Relaxed crystal structures

Ti4VO8 (P1), relaxed in r2SCAN+U:
{"group": "P1", "cell": {"a": 5.871, "b": 5.909, "c": 5.96, "alpha": 119.55, "beta": 118.81, "gamma": 90.3}, "sites": [["Ti", "1a", 0, 0, 0], ["Ti", "1a", 0.0239, 0.5285, 0.4903], ["Ti", "1a", 0.0529, 0.4919, 0.9843], ["Ti", "1a", 0.527, 0.0202, 0.4913], ["V", "1a", 0.5267, 0.508, 0.4905], ["O", "1a", 0.2498, 0.7675, 0.9913], ["O", "1a", 0.2534, 0.265, 0.0119], ["O", "1a", 0.2572, 0.7302, 0.4489], ["O", "1a", 0.2639, 0.2435, 0.4523], ["O", "1a", 0.7811, 0.7896, 0.5353], ["O", "1a", 0.798, 0.7412, 0.9685], ["O", "1a", 0.801, 0.2665, 0.9911], ["O", "1a", 0.8027, 0.296, 0.5287]]}

V2O5 (C2/m), relaxed in r2SCANh:
{"group": "C2/m", "cell": {"a": 15.419, "b": 3.555, "c": 10.111, "beta": 110.38}, "sites": [["V", "4i", 0.3395, 0, 0.1111], ["V", "4i", 0.1167, 0, 0.1141], ["V", "4i", 0.2907, 0, 0.414], ["O", "2a", 0, 0, 0], ["O", "4i", 0.8175, 0, 0.0561], ["O", "4i", 0.636, 0, 0.0739], ["O", "4i", 0.4393, 0, 0.2197], ["O", "4i", 0.2669, 0, 0.2235], ["O", "4i", 0.1116, 0, 0.2661], ["O", "4i", 0.2439, 0, 0.5743], ["O", "4i", 0.3971, 0, 0.4787]]}

TiV4O12 (R-3), relaxed in r2SCAN+U:
{"group": "R-3", "cell": {"a": 9.018, "c": 22.445}, "sites": [["Ti", "6c", 0, 0, 0.1357], ["V", "6c", 0, 0, 0.368], ["V", "18f", 0.2761, -0.0003, 0.2511], ["O", "18f", 0.1539, 0.9627, 0.1908], ["O", "18f", 0.1951, 0.1535, 0.091], ["O", "18f", 0.1785, 0.0202, 0.3109], ["O", "18f", 0.0248, 0.8454, 0.4062]]}

V2O5 (P212121), relaxed in r2SCAN+U:
{"group": "P2_12_12_1", "cell": {"a": 11.33, "b": 5.43, "c": 6.659}, "sites": [["V", "4a", 0.0603, 0.2001, 0.0897], ["V", "4a", 0.3437, 0.249, 0.2741], ["O", "4a", 0.0138, -0.0218, 0.2312], ["O", "4a", 0.1323, 0.0384, 0.895], ["O", "4a", 0.1093, 0.5322, 0.9196], ["O", "4a", 0.1942, 0.2816, 0.2296], ["O", "4a", 0.4197, 0.2509, 0.0524]]}

TiV4O12 (P213), relaxed in r2SCAN+U:
{"group": "P2_13", "cell": {"a": 10.229}, "sites": [["V", "4a", 0.5941, 0.5941, 0.5941], ["Ti", "4a", 0.8636, 0.8636, 0.8636], ["V", "12b", 0.6283, 0.455, 0.2771], ["O", "12b", 0.6412, 0.4972, 0.4356], ["O", "12b", 0.7777, 0.4724, 0.1905], ["O", "12b", 0.5853, 0.2966, 0.2668], ["O", "12b", 0.5143, 0.5478, 0.201]]}

TiV4O12 (P213), relaxed in r2SCAN:
{"group": "P2_13", "cell": {"a": 10.214}, "sites": [["V", "4a", 0.579, 0.579, 0.579], ["Ti", "4a", 0.8655, 0.8655, 0.8655], ["V", "12b", 0.6314, 0.4531, 0.2723], ["O", "12b", 0.6446, 0.4995, 0.4399], ["O", "12b", 0.773, 0.4701, 0.1914], ["O", "12b", 0.5839, 0.2962, 0.2672], ["O", "12b", 0.5158, 0.5484, 0.1997]]}
